Relaxed structures: amorphous Al53Ba47 oxide

A learned potential made each cell by melting and quenching, and DFT then relaxed it at 0 K.

A cell of the glass, with its volume free (Al24Ba21O57), relaxed in r2SCAN+rVV10:
102
Lattice="11.8368 0 0 0 11.8368 0 0 0 11.8368" pbc="T T T"
O 8.183 3.084 0.184
Al 0.47 8.016 0.333
O 10.615 1.598 0.368
O 4.235 0.259 0.453
O 2.446 4.684 0.591
O 10.943 6.983 0.552
O 11.781 9.65 0.686
Al 5.217 10.674 0.969
O 1.84 7.52 1.446
O 4.176 9.339 1.562
Al 7.539 3.031 1.807
O 5.796 2.975 1.861
Al 10.117 1.308 2.038
Ba 1.027 2.729 1.996
Al 2.196 5.738 1.969
Ba 6.362 6.373 1.99
O 8.332 1.319 2.209
O 7.876 8.394 2.331
Al 2.697 8.83 2.284
Al 11.6 10.102 2.376
O 6.071 11.314 2.422
O 10.977 11.712 2.528
Ba 10.267 5.63 2.822
O 1.526 10.096 2.835
Ba 4.296 1.274 2.922
O 7.932 4.33 2.933
O 0.928 5.042 2.957
O 3.611 5.948 2.983
O 10.661 2.618 3.057
Al 7.382 0.273 3.297
O 10.601 9.003 3.327
Al 8.856 9.087 3.545
O 3.033 8.517 4.044
O 8.35 10.812 4.085
Ba 5.54 9.56 4.293
O 1.603 1.716 4.385
O 6.754 1.364 4.47
Al 3.676 6.859 4.49
Al 2.154 10.049 4.542
Ba 5.574 4.075 4.607
O 5.408 7.016 4.641
O 3.311 11.307 4.944
Ba 8.983 2.969 4.97
O 8.467 8.535 5.215
Ba 11.344 0.326 5.319
O 4.109 2.202 5.483
Ba 1.002 4.195 5.544
O 10.496 5.356 5.521
Al 2.754 1.114 5.574
O 0.863 9.971 5.639
Al 8.259 10.195 5.84
O 2.764 6.255 5.854
Ba 11.054 8.001 5.938
O 6.676 10.394 6.474
O 9.643 10.615 6.76
O 10.654 2.284 6.925
O 7.375 3.31 6.902
Ba 5.88 1.143 6.978
O 5.213 5.049 6.96
Ba 6.389 7.341 7.026
O 2.119 0.867 7.207
Al 2.791 7.028 7.461
O 3.866 8.41 7.564
O 1.081 7.35 7.818
O 2.465 3.568 7.898
Ba 9.695 4.607 7.93
Al 6.411 4.204 8.006
Ba 1.926 10.176 8.03
Al 3.925 4.485 8.057
Al 9.999 10.528 8.498
Al 10.835 1.72 8.577
Al 2.03 2.002 8.564
O 11.007 9.1 8.721
O 3.303 5.951 8.803
O 11.157 11.834 8.776
O 5.116 3.484 8.928
O 7.378 5.344 8.868
Ba 5.941 10.045 8.972
Al 0.052 7.698 9.2
O 0.456 2.409 9.264
O 9.567 2.368 9.643
O 10.843 6.337 9.593
O 8.63 10.64 9.553
O 5.451 0.631 9.653
O 6.596 7.813 9.734
O 2.736 1.421 10.09
O 3.392 10.455 10.106
Ba 1.232 4.77 10.169
Al 6.991 6.234 10.355
Al 3.977 0.219 10.511
O 1.146 7.884 10.566
Ba 3.951 7.807 10.711
Ba 7.573 0.688 10.932
Ba 0.54 11.807 11.052
Al 10.149 5.981 11.199
Al 9.785 2.915 11.31
O 8.455 6.323 11.34
O 5.653 5.807 11.412
Ba 4.668 3.467 11.451
O 10.717 4.362 11.515
Ba 8.56 8.941 11.596
O 6.374 10.227 11.626

A cell of the glass, with its volume free (Al24Ba21O57), relaxed in r2SCAN+rVV10:
102
Lattice="11.8867 0 0 0 11.8867 0 0 0 11.8867" pbc="T T T"
O 10.701 3.292 0.333
O 9.121 5.754 0.306
Ba 11.846 0.696 0.524
Ba 7.476 10.111 0.537
O 9.158 0.495 0.635
O 6.145 5.102 0.567
O 6.796 7.536 0.852
O 3.833 6.909 0.979
Ba 3.265 9.752 1.215
Al 5.565 0.938 1.454
Al 5.451 6.518 1.474
O 4.717 2.472 1.644
Al 10.768 3.4 2.098
Al 8.729 1.132 2.198
Ba 9.607 7.557 2.175
O 4.644 11.553 2.181
Ba 1.847 5.734 2.348
O 1.307 11.183 2.303
O 6.996 1.059 2.453
O 0.186 2.309 2.603
O 9.169 2.801 2.651
O 11.097 5.05 2.69
Ba 6.562 3.715 2.864
O 1.454 8.189 2.944
O 10.84 9.741 2.917
Ba 2.848 1.517 3.034
Al 0.673 9.779 3.128
O 5.656 6.292 3.19
O 8.033 9.586 3.16
O 9.394 0.243 3.567
Al 9.439 10.381 3.787
O 4.001 8.889 3.964
Al 4.735 7.309 4.269
Ba 5.966 10.789 4.313
Al 10.918 5.442 4.409
Ba 11.807 0.572 4.471
O 10.03 6.964 4.509
O 3.161 6.499 4.564
Al 2.378 8.402 4.596
O 1.272 9.924 4.803
O 0.598 5.826 5.045
O 2.71 3.715 5.083
Ba 8.732 2.306 5.358
Ba 7.881 6.116 5.392
O 3.77 1.039 5.538
O 6.695 3.707 5.454
O 10.029 4.367 5.455
Al 2.164 5.322 5.533
O 9.948 10.336 5.491
O 5.817 7.596 5.597
Al 2.778 2.35 6.24
Ba 11.446 8.425 6.34
O 1.208 1.563 6.431
O 2.319 8.212 6.407
O 7.663 11.703 6.553
Al 9.384 11.332 6.795
Ba 5.029 4.806 7.014
Ba 2.71 10.811 6.983
O 10.491 0.77 7.056
Al 5.619 8.425 7.101
O 5.456 10.18 7.054
O 2.358 5.561 7.244
Ba 5.584 1.402 7.452
Al 0.068 1.499 7.759
O 3.483 2.883 7.758
Ba 10.736 5.145 7.848
Al 2.743 7.191 7.795
O 8.183 5.898 7.934
O 4.503 7.397 7.937
Al 7.133 10.479 7.904
O 7.136 8.572 8.032
O 9.005 10.508 8.288
O 0.751 9.539 8.42
O 11.608 2.97 8.548
O 10.006 7.877 8.699
O 0.97 0.46 8.944
O 6.415 3.593 8.981
Al 8.203 7.469 9.027
Al 7.652 4.78 9.214
O 6.701 11.534 9.26
O 3.98 0.295 9.471
O 2.334 7.073 9.498
Al 9.686 9.469 9.511
Ba 1.687 4.077 9.553
Al 0.525 10.736 9.615
O 9.044 4.052 9.97
O 7.191 6.292 10.121
Al 2.399 0.589 10.163
Ba 8.663 1.421 10.272
O 8.408 8.714 10.445
O 10.874 10.401 10.4
Al 5.342 11.518 10.378
O 11.518 5.459 10.501
Ba 4.78 7.686 10.456
Ba 0.329 7.783 10.576
O 1.736 10.976 10.91
O 2.319 2.036 11.093
Ba 4.76 3.116 11.071
O 5.102 10.019 11.201
Al 10.162 4.639 11.252
O 5.945 0.805 11.605
Al 7.479 6.153 11.855

A cell of the glass, with its volume free (Al24Ba21O57), relaxed in r2SCAN+rVV10:
102
Lattice="11.8981 0 0 0 11.8981 0 0 0 11.8981" pbc="T T T"
O 2.3 4.253 0.054
O 7.118 8.007 0.059
Ba 4.836 9.063 0.076
O 0.338 2.454 0.446
Al 3.13 5.713 0.63
Ba 11.532 5.072 0.667
O 9.793 7.561 0.749
O 8.881 10.296 0.679
O 4.783 5.112 0.778
O 2.395 10.589 0.816
Al 3.643 11.873 0.834
Al 10.655 10.244 0.927
Ba 7.936 5.357 1.025
Al 8.395 8.643 1.012
Al 1.884 2.895 1.126
O 9.309 2.99 1.15
O 3.045 1.599 1.173
O 11.035 0.037 1.283
Ba 7.535 0.632 2.037
O 6.215 2.893 2.089
O 4.777 11.302 2.094
O 2.385 6.055 2.208
O 11.225 9.195 2.245
Al 5.209 4.316 2.303
Ba 1.933 8.544 2.466
O 1.267 3.581 2.631
Al 10.26 7.664 2.639
O 5.055 8.378 2.649
O 10.092 5.859 2.686
O 8.564 8.493 2.854
Ba 10.965 2.182 2.961
O 6.234 5.539 3.087
Al 2.384 4.729 3.347
Al 4.958 10.028 3.297
O 3.909 3.887 3.376
Al 5.518 7.014 3.718
Ba 3.496 1.296 3.877
O 6.556 10.316 3.95
Al 7.659 9.008 4.308
O 3.516 10.192 4.274
O 8.81 0.954 4.401
O 10.925 7.74 4.369
Ba 10.69 10.573 4.434
O 1.104 1.531 4.686
Ba 6.957 3.167 4.678
O 4.199 6.807 4.778
O 6.884 7.506 4.839
O 1.91 5.222 4.945
Ba 9.484 5.684 5.102
O 1.674 8.159 5.266
Al 2.684 6.673 5.487
O 5.191 1.829 5.69
O 8.574 9.639 5.67
Al 2.568 9.728 5.662
O 9.751 3.223 5.816
Al 11.878 7.803 5.826
O 1.206 10.781 5.851
Al 9.456 1.464 6.002
Al 0.833 0.569 6.089
Ba 0.413 3.564 6.172
O 10.942 0.556 6.301
Ba 6.527 11.591 6.318
O 6.996 5.019 6.481
Al 6.893 6.758 6.489
O 0.038 6.349 6.817
O 11.038 8.976 6.803
Ba 4.22 3.819 7.125
Al 9.298 8.894 7.103
O 3.544 9.472 7.061
O 8.457 7.321 7.211
O 2.852 6.713 7.253
O 8.339 1.308 7.354
O 5.635 7.403 7.43
O 1.433 1.133 7.613
Al 4.047 7.959 7.767
Al 1.334 6.106 8.022
O 1.645 4.426 8.125
Ba 8.45 3.75 8.334
Ba 11.728 10.938 8.512
O 9.252 9.601 8.721
O 6.187 10.716 8.695
Ba 3.804 11.613 8.874
O 4.123 2.438 9.09
Ba 6.904 8.478 9.326
O 1.087 7.02 9.49
O 4.038 7.958 9.512
Ba 8.097 0.064 9.735
Ba 1.674 2.606 9.75
Ba 10.533 7.685 10.122
O 2.036 9.651 10.051
Al 2.418 7.935 10.198
O 7.668 2.582 10.585
O 10.215 1.493 10.681
O 9.756 4.522 10.68
O 0.85 0.208 10.772
Ba 5.179 2.641 11.307
Al 9.268 2.896 11.291
O 4.626 11.85 11.307
O 11.591 9.733 11.424
Al 1.286 10.515 11.352
Al 11.499 0.994 11.757
O 2.743 7.299 11.817

A cell of the glass, with its volume free (Al24Ba22O58), relaxed in r2SCAN+rVV10:
104
Lattice="12.1255 0 0 0 12.1255 0 0 0 12.1255" pbc="T T T"
Al 4.241 11.257 0.063
Ba 7.644 11.57 0.089
Al 11.008 11.075 0.186
O 2.622 6.223 0.263
Al 6.53 7.16 0.302
O 4.849 0.705 0.494
O 10.575 3.059 0.636
O 5.556 5.656 0.63
Ba 2.071 8.606 0.978
Ba 9.641 8.309 1.103
O 11.981 10.023 1.135
Al 3.565 1.691 1.276
O 9.98 11.88 1.388
O 3.772 10.452 1.568
Ba 11.291 5.175 1.705
Ba 12.093 1.41 1.939
O 4.536 3.021 1.919
O 7.099 7.603 1.878
Ba 7.32 4.764 2.247
O 2.734 0.836 2.562
Ba 3.012 5.033 2.626
O 12.071 8.01 2.764
Al 12.033 9.781 2.846
O 0.885 3.472 2.916
O 7.715 11.08 2.924
Al 2.948 11.271 2.948
Al 9.418 11.481 2.994
O 2.73 7.588 3.372
O 1.371 10.568 3.414
Ba 6.242 1.031 3.507
O 9.275 5.686 3.493
Ba 5.762 9.232 3.477
O 10.476 10.154 3.601
O 9.925 0.722 3.976
Al 1.106 7.375 3.963
O 0.491 5.75 4.05
O 4.086 11.164 4.266
O 8.244 3.072 4.508
Al 0.321 4.06 4.464
O 10.734 3.554 4.806
Al 9.232 4.544 4.801
Ba 10.061 7.695 5.045
Al 9.655 2.042 5.059
Ba 3.16 1.578 5.393
O 0.608 8.276 5.425
O 5.794 1.392 5.787
O 1.204 3.473 5.822
Ba 2.899 9.607 5.894
Ba 11.311 11.372 5.851
O 5.441 8.796 6.074
O 8.676 5.118 6.345
O 2.16 6.176 6.389
O 1.333 0.136 6.473
O 9.998 1.532 6.683
O 11.241 6.185 6.663
Al 0.632 6.998 6.691
Ba 6.381 3.537 6.901
Al 2.104 4.494 6.898
O 3.76 3.908 7.03
O 8.297 8.007 7.004
Al 6.519 8.152 7.25
Al 8.239 6.281 7.581
O 6.443 6.367 7.573
Ba 10.91 3.947 7.769
Ba 6.031 11.937 7.779
O 3.678 0.518 7.942
Al 2.025 0.055 8.052
Ba 3.963 6.564 8.206
O 0.891 7.797 8.212
O 11.03 10.082 8.175
O 1.375 4.484 8.521
O 1.741 10.476 8.48
O 6.27 8.967 8.832
Al 0.332 9.333 8.769
O 9.018 5.976 9.11
Ba 10.785 0.44 9.152
O 6.475 2.288 9.168
Ba 3.256 2.827 9.336
O 1.348 0.96 9.42
Ba 8.91 9.163 9.375
O 8.208 0 9.499
O 3.599 8.836 9.688
Al 7.962 1.69 9.852
O 9.5 2.659 9.865
Al 2.349 9.933 10.055
Al 5.232 9.023 10.247
O 4.206 5.105 10.284
Ba 0.755 6.276 10.322
O 0.84 9.139 10.487
Al 8.994 6.012 10.872
Al 1.558 0.565 11.127
O 5.451 10.448 11.221
O 2.714 11.259 11.186
O 7.92 7.347 11.369
O 9.804 10.195 11.431
O 5.137 7.713 11.455
O 12.056 0.15 11.588
Al 9.293 3.069 11.621
Ba 5.785 3.289 11.566
O 10.578 6.431 11.559
O 7.918 1.9 11.689
Al 4.207 6.138 11.666
O 8.382 4.608 11.798
O 2.358 1.818 12.068

A cell of the glass, with its volume free (Al24Ba21O57), relaxed in r2SCAN+rVV10:
102
Lattice="12.0368 0 0 0 12.0368 0 0 0 12.0368" pbc="T T T"
O 5.091 12.003 0.316
O 12.017 3.392 0.399
Ba 5.364 5.156 0.426
O 2.734 8.434 0.625
Al 1.202 4.627 0.694
Ba 2.757 11.157 0.728
Al 11.813 1.703 0.798
O 9.679 11.146 0.834
Ba 6.987 10.426 0.942
O 2.817 3.917 1.058
O 5.406 7.616 1.394
O 1.16 1.015 1.507
O 10.447 1.606 1.921
Al 3.724 7.793 1.922
O 0.442 5.596 1.992
O 8.15 8.312 2.054
Ba 9.824 6.331 2.218
Al 9.765 0.019 2.338
Ba 5.41 1.308 2.397
O 3.146 6.193 2.443
O 7.097 5.675 2.515
Al 3.359 4.405 2.623
Al 6.753 7.395 2.557
O 7.635 3.021 2.905
O 8.128 0.244 3.01
O 4.958 3.871 3.007
O 1.129 10.71 2.998
Al 1.393 0.447 3.128
O 3.178 0.508 3.329
Al 1.559 5.938 3.286
Al 6.641 4.324 3.548
O 3.839 8.532 3.508
O 10.533 11.202 3.678
Ba 11.283 3.398 3.757
O 2.06 4.287 3.806
O 10.975 8.426 3.857
Al 11.811 9.987 3.875
Al 8.031 1.722 4.04
O 6.441 7.842 4.232
O 0.728 1.314 4.508
O 1.083 6.841 4.639
Ba 8.272 9.821 4.567
O 10.358 5.756 4.704
Al 4.794 7.723 4.802
Ba 3.05 10.477 4.827
O 6.527 1.507 4.947
Al 11.42 7.113 4.977
O 9.396 2.082 5.081
Ba 3.04 2.368 5.15
O 6.722 4.549 5.294
O 4.378 6.129 5.4
O 0.49 10.068 5.529
O 5.859 10.853 5.626
Ba 10.939 0.344 6.01
O 4.305 8.666 6.247
Al 6.12 0.431 6.269
Al 5.32 4.963 6.295
Ba 8.334 6.652 6.638
O 9.978 10.056 6.58
O 11.438 7.566 6.707
Al 11.544 9.331 6.809
O 4.219 3.738 6.925
Ba 2.337 6.899 6.869
Al 5.63 9.646 6.893
O 4.566 0.942 6.975
O 7.08 8.726 7.134
Ba 8.019 2.941 7.275
O 7.41 0.499 7.464
O 6.157 5.443 7.805
Al 4.256 2.349 8.028
O 0.384 9.799 8.251
Ba 2.822 11.177 8.435
O 5.132 10.255 8.471
O 1.669 5.147 8.562
Ba 8.484 10.43 8.572
O 2.824 1.738 8.843
O 5.646 2.793 9.037
O 9.492 4.287 9.2
Ba 11.437 6.277 9.241
Al 5.691 4.542 9.257
O 8.715 7.08 9.27
Ba 5.894 7.926 9.562
O 2.783 7.524 9.841
Ba 0.943 2.935 9.874
Al 2.623 5.761 9.918
Ba 6.104 0.323 9.999
Al 0.11 9.823 9.971
O 4.269 5.181 10.057
Al 8.589 5.541 10.102
O 10.609 10.567 10.28
O 6.954 4.921 10.445
O 1.754 10.178 10.605
O 8.533 0.631 10.726
O 0.134 8.242 10.808
O 7.332 9.543 10.778
Al 1.921 8.394 11.102
O 1.463 5.372 11.178
O 11.267 1.092 11.286
Al 10 11.888 11.285
Ba 9.463 8.442 11.609
Ba 9.17 3.012 11.74
O 9.374 5.725 11.68

A cell of the glass, with its volume free (Al24Ba21O57), relaxed in r2SCAN+rVV10:
102
Lattice="11.9111 0 0 0 11.9111 0 0 0 11.9111" pbc="T T T"
Ba 11.561 7.04 0.085
O 1.541 8.773 0.273
Ba 10.207 10.509 0.401
O 0.585 4.768 0.54
O 8.935 6.341 0.505
O 6.61 11.239 0.537
O 9.63 1.122 0.554
O 7.934 8.966 0.599
O 5.29 1.636 0.715
O 5.002 5.793 0.777
Al 1.172 0.228 0.919
O 0.416 1.801 1.009
Ba 3.01 4.18 1.04
O 5.124 8.64 0.984
O 2.902 0.189 1.065
Al 6.493 9.721 1.333
Al 8.371 7.612 1.586
Al 10.732 1.874 1.743
Al 4.136 1.061 1.944
Al 5.274 7.084 1.898
Al 11.907 4.579 2.167
O 0.48 11.074 2.167
Ba 7.561 1.007 2.281
O 10.538 3.494 2.436
Ba 2.881 9.664 2.411
O 6.959 7.052 2.494
O 9.672 8.185 2.608
O 11.711 6.258 2.656
O 3.493 2.449 2.809
Ba 8.074 4.649 2.769
O 10.307 0.727 3.06
O 6.634 9.964 3.116
O 4.125 7.179 3.227
O 4.701 0.033 3.261
O 1.264 4.107 3.3
Al 11.833 0.042 3.597
Al 10.617 7.148 3.676
Al 2.088 2.667 3.815
O 1.063 1.281 4.018
O 7.366 2.739 4.137
Al 5.847 11.088 4.274
Ba 1.927 6.551 4.436
O 9.689 5.85 4.451
Ba 9.166 10.141 4.623
O 7.29 0.063 4.807
O 11.532 8.126 4.775
Ba 5.968 7.841 5.035
O 11.62 11.001 5.043
O 2.115 9.47 5.152
Ba 10.9 3.505 5.277
O 2.662 2.901 5.438
Al 7.691 1.662 5.484
O 7.041 5.551 5.503
Ba 2.782 0.1 5.644
Al 0.414 9.457 5.573
Ba 5.182 3.787 5.653
O 5.053 10.433 5.686
Al 8.633 6.159 5.841
O 8.497 7.92 5.973
O 9.283 1.824 6.246
O 6.514 1.981 6.765
O 2.425 6.696 6.851
Al 2.086 3.064 7.096
O 0.776 4.28 7.228
O 9.456 5.355 7.196
O 0.128 9.555 7.313
O 8.93 10.415 7.299
Ba 3.365 8.882 7.426
Al 8.378 8.776 7.52
Ba 10.873 0.232 7.704
O 1.577 1.472 7.67
O 3.529 3.725 7.833
Ba 6.519 11.454 7.834
Al 1.306 5.863 7.887
O 6.708 8.735 8.045
Ba 8.157 3.299 8.24
O 11.777 6.861 8.216
Al 11.308 8.565 8.525
Al 10.14 6.205 8.55
O 9.55 7.93 8.614
Al 3.449 4.599 9.341
O 1.949 5.564 9.502
O 2.532 9.634 9.65
O 9.992 2.001 9.654
O 4.753 5.718 9.672
O 7.753 5.362 9.916
O 5.159 0.007 9.959
Ba 2.897 0.777 9.968
O 10.421 5.399 10.095
O 11.544 9.179 10.148
Ba 6.758 7.552 10.235
Ba 0.276 3.39 10.323
O 3.27 3.346 10.591
O 7.359 1.516 10.682
Al 1.205 9.792 10.765
Ba 3.407 7.464 10.999
Al 8.99 2.003 11.087
Al 8.989 5.156 11.112
Ba 5.938 3.917 11.163
Al 6.038 0.538 11.345
O 0.774 11.435 11.26
O 8.749 3.598 11.838
